Relaxed structures from a DFT study of CH3C(C)CH adsorbed on Ru(0001) precovered with 3.9 N per nm²

They can include metastable forms and reference structures, such as a clean host or a free molecule. Learned potentials proposed many of the starting structures, and made any amorphous part.

A slab (C4H4N4Ru64), relaxed in rev-vdW-DF2 with the first 32 atoms held:
76
Lattice="10.8425 0 0 -5.4212 9.3898 0 0 0 25" pbc="T T F"
Ru 0 1.565 6
Ru 2.711 1.565 6
Ru 5.421 1.565 6
Ru 8.132 1.565 6
Ru -1.355 3.912 6
Ru 1.355 3.912 6
Ru 4.066 3.912 6
Ru 6.777 3.912 6
Ru -2.711 6.26 6
Ru 0 6.26 6
Ru 2.711 6.26 6
Ru 5.421 6.26 6
Ru -4.066 8.607 6
Ru -1.355 8.607 6
Ru 1.355 8.607 6
Ru 4.066 8.607 6
Ru 1.355 0.783 8.138
Ru 4.066 0.783 8.138
Ru 6.777 0.783 8.138
Ru 9.487 0.783 8.138
Ru 0 3.13 8.138
Ru 2.711 3.13 8.138
Ru 5.421 3.13 8.138
Ru 8.132 3.13 8.138
Ru -1.355 5.477 8.138
Ru 1.355 5.477 8.138
Ru 4.066 5.477 8.138
Ru 6.777 5.477 8.138
Ru -2.711 7.825 8.138
Ru 0 7.825 8.138
Ru 2.711 7.825 8.138
Ru 5.421 7.825 8.138
Ru 1.359 3.913 10.245
Ru 4.057 8.608 10.238
Ru -0.012 1.568 10.302
Ru 2.729 1.563 10.296
Ru 5.399 1.583 10.259
Ru 8.14 1.571 10.306
Ru -1.349 3.91 10.28
Ru 4.087 3.895 10.303
Ru 6.775 3.909 10.252
Ru 0.009 6.246 10.287
Ru -2.724 6.253 10.277
Ru 2.696 6.269 10.3
Ru 5.432 6.266 10.289
Ru -4.08 8.618 10.263
Ru -1.352 8.62 10.263
Ru 1.367 8.603 10.285
Ru 1.373 0.776 12.318
Ru 4.081 5.467 12.32
Ru -2.796 7.795 12.34
Ru 6.805 0.755 12.388
Ru 9.484 0.853 12.41
Ru -0.04 3.1 12.388
Ru 2.763 3.1 12.39
Ru 8.227 3.134 12.408
Ru -1.352 5.539 12.384
Ru 1.392 5.523 12.404
Ru 6.782 5.559 12.395
Ru 0.067 7.769 12.407
Ru 2.682 7.814 12.411
Ru 5.484 7.796 12.391
Ru 4.024 0.776 12.486
Ru 5.399 3.147 12.485
N 1.388 3.881 13.435
N 4.086 8.608 13.447
N 5.513 1.503 13.526
N 6.888 4.001 13.468
C -1.52 8.532 13.645
C -0.533 6.394 14.077
C -0.724 7.742 14.536
H 0.116 5.774 14.719
H 0.162 9.358 15.643
C -0.095 8.299 15.779
H 0.807 7.735 16.054
H -0.816 8.229 16.61

A slab (C4H4N4Ru64), relaxed in rev-vdW-DF2 with the first 32 atoms held:
76
Lattice="10.8425 0 0 -5.4212 9.3898 0 0 0 25" pbc="T T F"
Ru 0 1.565 6
Ru 2.711 1.565 6
Ru 5.421 1.565 6
Ru 8.132 1.565 6
Ru -1.355 3.912 6
Ru 1.355 3.912 6
Ru 4.066 3.912 6
Ru 6.777 3.912 6
Ru -2.711 6.26 6
Ru 0 6.26 6
Ru 2.711 6.26 6
Ru 5.421 6.26 6
Ru -4.066 8.607 6
Ru -1.355 8.607 6
Ru 1.355 8.607 6
Ru 4.066 8.607 6
Ru 1.355 0.783 8.138
Ru 4.066 0.783 8.138
Ru 6.777 0.783 8.138
Ru 9.487 0.783 8.138
Ru 0 3.13 8.138
Ru 2.711 3.13 8.138
Ru 5.421 3.13 8.138
Ru 8.132 3.13 8.138
Ru -1.355 5.477 8.138
Ru 1.355 5.477 8.138
Ru 4.066 5.477 8.138
Ru 6.777 5.477 8.138
Ru -2.711 7.825 8.138
Ru 0 7.825 8.138
Ru 2.711 7.825 8.138
Ru 5.421 7.825 8.138
Ru 5.406 1.566 10.243
Ru 1.357 3.922 10.243
Ru 5.434 6.273 10.249
Ru -0.005 1.569 10.296
Ru 2.723 1.564 10.3
Ru 8.14 1.569 10.283
Ru -1.349 3.91 10.256
Ru 4.069 3.903 10.282
Ru 6.784 3.912 10.292
Ru 0.01 6.239 10.279
Ru -2.726 6.256 10.273
Ru 2.706 6.261 10.304
Ru -4.093 8.612 10.267
Ru -1.35 8.621 10.267
Ru 1.352 8.618 10.283
Ru 4.07 8.602 10.251
Ru 1.364 0.764 12.323
Ru 8.209 3.168 12.338
Ru -2.755 7.826 12.332
Ru 6.821 0.787 12.382
Ru 9.477 0.873 12.398
Ru -0.056 3.099 12.384
Ru 2.756 3.106 12.386
Ru 5.417 3.151 12.396
Ru 4.069 5.431 12.389
Ru 6.86 5.42 12.407
Ru -1.407 5.508 12.417
Ru 1.395 5.514 12.417
Ru 0.056 7.759 12.396
Ru 2.659 7.841 12.402
Ru 4.026 0.78 12.49
Ru 5.461 7.839 12.48
N 1.376 3.862 13.434
N 5.514 1.607 13.491
N 5.465 6.139 13.468
N 3.992 8.691 13.471
C -1.497 8.537 13.652
C -0.534 6.386 14.071
C -0.697 7.738 14.531
H 0.117 5.76 14.704
H 0.232 9.348 15.609
C -0.028 8.291 15.754
H 0.879 7.723 16.004
H -0.724 8.229 16.608

A slab (C4H4N4Ru64), relaxed in rev-vdW-DF2 with the first 32 atoms held:
76
Lattice="10.8425 0 0 -5.4212 9.3898 0 0 0 25" pbc="T T F"
Ru 0 1.565 6
Ru 2.711 1.565 6
Ru 5.421 1.565 6
Ru 8.132 1.565 6
Ru -1.355 3.912 6
Ru 1.355 3.912 6
Ru 4.066 3.912 6
Ru 6.777 3.912 6
Ru -2.711 6.26 6
Ru 0 6.26 6
Ru 2.711 6.26 6
Ru 5.421 6.26 6
Ru -4.066 8.607 6
Ru -1.355 8.607 6
Ru 1.355 8.607 6
Ru 4.066 8.607 6
Ru 1.355 0.783 8.138
Ru 4.066 0.783 8.138
Ru 6.777 0.783 8.138
Ru 9.487 0.783 8.138
Ru 0 3.13 8.138
Ru 2.711 3.13 8.138
Ru 5.421 3.13 8.138
Ru 8.132 3.13 8.138
Ru -1.355 5.477 8.138
Ru 1.355 5.477 8.138
Ru 4.066 5.477 8.138
Ru 6.777 5.477 8.138
Ru -2.711 7.825 8.138
Ru 0 7.825 8.138
Ru 2.711 7.825 8.138
Ru 5.421 7.825 8.138
Ru -0.006 1.558 10.248
Ru 5.422 1.549 10.28
Ru 2.71 1.556 10.286
Ru 8.142 1.563 10.254
Ru -1.361 3.898 10.266
Ru 1.358 3.921 10.284
Ru 4.066 3.924 10.256
Ru 6.771 3.919 10.305
Ru -2.698 6.247 10.282
Ru -0.005 6.247 10.26
Ru 2.72 6.245 10.296
Ru 5.417 6.259 10.251
Ru -4.074 8.621 10.261
Ru -1.353 8.612 10.255
Ru 1.365 8.62 10.266
Ru 4.069 8.62 10.303
Ru 2.708 7.807 12.322
Ru 1.395 0.763 12.388
Ru 4.076 0.751 12.415
Ru 6.738 0.774 12.386
Ru 2.68 3.102 12.381
Ru 5.428 3.077 12.389
Ru 0.035 3.205 12.385
Ru 8.1 3.216 12.407
Ru -1.354 5.469 12.431
Ru 1.352 5.488 12.35
Ru 6.869 5.473 12.408
Ru -2.74 7.821 12.355
Ru 0.088 7.798 12.373
Ru 5.438 7.864 12.383
Ru 9.489 0.759 12.472
Ru 4.032 5.505 12.465
N 0.109 1.635 13.467
N 8.031 1.616 13.477
N 4.051 3.816 13.47
N 5.52 6.321 13.469
C -1.404 8.549 13.629
C -0.393 6.384 14.026
C -0.597 7.732 14.499
H 0.312 5.798 14.65
H 0.271 9.356 15.618
C 0.068 8.281 15.729
H 1.009 7.755 15.944
H -0.605 8.152 16.593

A slab (C4H4N4Ru64), relaxed in rev-vdW-DF2 with the first 32 atoms held:
76
Lattice="10.8425 0 0 -5.4212 9.3898 0 0 0 25" pbc="T T F"
Ru 0 1.565 6
Ru 2.711 1.565 6
Ru 5.421 1.565 6
Ru 8.132 1.565 6
Ru -1.355 3.912 6
Ru 1.355 3.912 6
Ru 4.066 3.912 6
Ru 6.777 3.912 6
Ru -2.711 6.26 6
Ru 0 6.26 6
Ru 2.711 6.26 6
Ru 5.421 6.26 6
Ru -4.066 8.607 6
Ru -1.355 8.607 6
Ru 1.355 8.607 6
Ru 4.066 8.607 6
Ru 1.355 0.783 8.138
Ru 4.066 0.783 8.138
Ru 6.777 0.783 8.138
Ru 9.487 0.783 8.138
Ru 0 3.13 8.138
Ru 2.711 3.13 8.138
Ru 5.421 3.13 8.138
Ru 8.132 3.13 8.138
Ru -1.355 5.477 8.138
Ru 1.355 5.477 8.138
Ru 4.066 5.477 8.138
Ru 6.777 5.477 8.138
Ru -2.711 7.825 8.138
Ru 0 7.825 8.138
Ru 2.711 7.825 8.138
Ru 5.421 7.825 8.138
Ru -0.004 1.556 10.223
Ru 6.773 3.907 10.225
Ru 2.719 6.257 10.218
Ru -1.352 8.603 10.231
Ru 2.72 1.557 10.273
Ru 5.426 1.564 10.298
Ru 8.144 1.575 10.293
Ru -1.358 3.884 10.273
Ru 1.349 3.922 10.309
Ru 4.078 3.915 10.28
Ru 5.42 6.247 10.287
Ru -2.717 6.254 10.305
Ru 0.039 6.266 10.301
Ru -4.05 8.609 10.285
Ru 1.351 8.595 10.291
Ru 4.061 8.607 10.294
Ru 6.847 0.761 12.341
Ru 2.761 3.101 12.321
Ru 5.476 7.797 12.32
Ru 9.422 0.737 12.405
Ru 1.396 0.756 12.374
Ru 4.043 0.866 12.399
Ru 0.018 3.113 12.423
Ru 5.352 3.113 12.406
Ru -1.339 5.519 12.387
Ru 4.075 5.463 12.387
Ru 6.737 5.548 12.405
Ru -2.781 7.807 12.4
Ru 0.02 7.853 12.411
Ru 2.691 7.892 12.396
Ru 8.116 3.121 12.489
Ru 1.297 5.463 12.512
N -1.395 8.655 13.443
N 0.032 1.433 13.465
N 6.656 3.971 13.496
N 2.795 6.317 13.476
C -1.319 3.906 13.664
C 0.042 5.795 14.119
C -1.047 4.984 14.565
H 0.262 6.679 14.743
H 7.923 4.944 15.621
C -1.893 5.308 15.761
H -1.911 6.391 15.952
H -1.47 4.806 16.647

A slab (N4Ru64), relaxed in rev-vdW-DF2 with the first 32 atoms held:
68
Lattice="10.8425 0 0 -5.4212 9.3898 0 0 0 25" pbc="T T F"
Ru 0 1.565 6
Ru 2.711 1.565 6
Ru 5.421 1.565 6
Ru 8.132 1.565 6
Ru -1.355 3.912 6
Ru 1.355 3.912 6
Ru 4.066 3.912 6
Ru 6.777 3.912 6
Ru -2.711 6.26 6
Ru 0 6.26 6
Ru 2.711 6.26 6
Ru 5.421 6.26 6
Ru -4.066 8.607 6
Ru -1.355 8.607 6
Ru 1.355 8.607 6
Ru 4.066 8.607 6
Ru 1.355 0.783 8.138
Ru 4.066 0.783 8.138
Ru 6.777 0.783 8.138
Ru 9.487 0.783 8.138
Ru 0 3.13 8.138
Ru 2.711 3.13 8.138
Ru 5.421 3.13 8.138
Ru 8.132 3.13 8.138
Ru -1.355 5.477 8.138
Ru 1.355 5.477 8.138
Ru 4.066 5.477 8.138
Ru 6.777 5.477 8.138
Ru -2.711 7.825 8.138
Ru 0 7.825 8.138
Ru 2.711 7.825 8.138
Ru 5.421 7.825 8.138
Ru 5.42 1.56 10.24
Ru 1.359 3.915 10.231
Ru 4.081 8.602 10.247
Ru -0.004 1.571 10.295
Ru 2.722 1.566 10.296
Ru 8.135 1.556 10.286
Ru -1.34 3.908 10.271
Ru 4.065 3.9 10.297
Ru 6.78 3.913 10.289
Ru 0.015 6.248 10.277
Ru -2.722 6.262 10.276
Ru 2.712 6.26 10.308
Ru 5.43 6.27 10.252
Ru -4.082 8.589 10.291
Ru -1.346 8.61 10.28
Ru 1.35 8.61 10.281
Ru 1.399 0.731 12.33
Ru 8.202 3.151 12.332
Ru -1.403 5.505 12.324
Ru 0.006 7.749 12.333
Ru -2.668 7.856 12.334
Ru 3.978 0.736 12.4
Ru 6.794 0.763 12.386
Ru 9.471 0.861 12.401
Ru -0.065 3.103 12.395
Ru 2.73 3.115 12.389
Ru 5.413 3.15 12.389
Ru 4.061 5.43 12.393
Ru 6.865 5.413 12.399
Ru 1.355 5.546 12.411
Ru 2.623 7.824 12.403
Ru 5.462 7.839 12.486
N 5.394 1.543 13.421
N 1.346 3.911 13.43
N 5.467 6.135 13.457
N 3.978 8.678 13.457
